Relaxed crystal structures

BaSr(O2)2 (C2/m), relaxed in r2SCAN+rVV10:
{"group": "C2/m", "cell": {"a": 7.694, "b": 3.641, "c": 7.342, "beta": 118.72}, "sites": [["Ba", "2a", 0, 0, 0], ["Sr", "2c", 0, 0, 0.5], ["O", "4i", 0.3896, 0, 0.2082], ["O", "4i", 0.6104, 0, 0.3225]]}

KLa(O2)2 (C2/m), relaxed in r2SCAN+rVV10:
{"group": "C2/m", "cell": {"a": 7.52, "b": 3.608, "c": 7.315, "beta": 117.61}, "sites": [["K", "2a", 0, 0, 0], ["La", "2c", 0, 0, 0.5], ["O", "4i", 0.3942, 0, 0.2305], ["O", "4i", 0.6161, 0, 0.3428]]}

RaBa(O2)2 (P4/nmm), relaxed in r2SCAN+rVV10:
{"group": "P4/nmm", "origin": 2, "cell": {"a": 3.866, "c": 13.76}, "sites": [["Ra", "2c", 0.25, 0.25, 0.1269], ["Ba", "2c", 0.25, 0.25, 0.623], ["O", "2c", 0.25, 0.25, 0.3238], ["O", "2c", 0.25, 0.25, 0.4316], ["O", "2c", 0.25, 0.25, 0.8181], ["O", "2c", 0.25, 0.25, 0.9265]]}

RaBa(O2)2 (P21/m), relaxed in r2SCAN+rVV10:
{"group": "P2_1/m", "cell": {"a": 8.676, "b": 5.437, "c": 4.351, "beta": 89.61}, "sites": [["Ra", "2e", 0.1253, 0.25, 0.1559], ["Ba", "2e", 0.3792, 0.75, 0.6626], ["O", "2e", 0.1959, 0.75, 0.1128], ["O", "2e", 0.0816, 0.75, 0.3658], ["O", "2e", 0.4327, 0.25, 0.8476], ["O", "2e", 0.3178, 0.25, 0.5993]]}

BaSr(O2)2 (P21/m), relaxed in r2SCAN+rVV10:
{"group": "P2_1/m", "cell": {"a": 8.376, "b": 5.16, "c": 4.193, "beta": 89.51}, "sites": [["Ba", "2e", 0.1277, 0.25, 0.1438], ["Sr", "2e", 0.3787, 0.75, 0.6579], ["O", "2e", 0.2014, 0.75, 0.1039], ["O", "2e", 0.086, 0.75, 0.3706], ["O", "2e", 0.4462, 0.25, 0.8312], ["O", "2e", 0.3212, 0.25, 0.5846]]}

SrO2 (Pnma), relaxed in r2SCAN+rVV10:
{"group": "Pnma", "cell": {"a": 8.728, "b": 4.892, "c": 4.178}, "sites": [["Sr", "4c", 0.1243, 0.25, 0.2197], ["O", "4c", 0.2081, 0.75, 0.1944], ["O", "4c", 0.0419, 0.75, 0.2806]]}

LaYO2(O2) (P21/m), relaxed in r2SCAN+rVV10:
{"group": "P2_1/m", "cell": {"a": 6.811, "b": 3.768, "c": 6.574, "beta": 97.34}, "sites": [["La", "2e", 0.8818, 0.25, 0.2575], ["Y", "2e", 0.6093, 0.25, 0.7135], ["O", "2e", 0.5585, 0.25, 0.3721], ["O", "2e", 0.9165, 0.25, 0.6325], ["O", "2e", 0.2098, 0.25, 0.0711], ["O", "2e", 0.3304, 0.25, 0.9]]}

LaAcO2(O2) (C2/m), relaxed in r2SCAN+rVV10:
{"group": "C2/m", "cell": {"a": 6.918, "b": 4.201, "c": 13.497, "beta": 97.5}, "sites": [["Ac", "4i", 0.2012, 0, 0.1207], ["La", "4i", 0.8018, 0, 0.3883], ["O", "4i", 0.8459, 0, 0.07], ["O", "4i", 0.1546, 0, 0.4321], ["O", "4i", 0.5738, 0, 0.2218], ["O", "4i", 0.4308, 0, 0.2956]]}

RaBa(O2)2 (C2/m), relaxed in r2SCAN+rVV10:
{"group": "C2/m", "cell": {"a": 7.903, "b": 3.858, "c": 7.722, "beta": 119.33}, "sites": [["Ra", "2a", 0, 0, 0], ["Ba", "2c", 0, 0, 0.5], ["O", "4i", 0.3927, 0, 0.2035], ["O", "4i", 0.6086, 0, 0.3117]]}

RaBa(O2)2 (Pnma), relaxed in r2SCAN+rVV10:
{"group": "Pnma", "cell": {"a": 17.241, "b": 5.454, "c": 4.383}, "sites": [["Ra", "4c", 0.0633, 0.25, 0.1987], ["Ba", "4c", 0.1882, 0.75, 0.5451], ["O", "4c", 0.0899, 0.75, 0.0514], ["O", "4c", 0.0376, 0.75, 0.3227], ["O", "4c", 0.2204, 0.25, 0.485], ["O", "4c", 0.1627, 0.25, 0.7322]]}
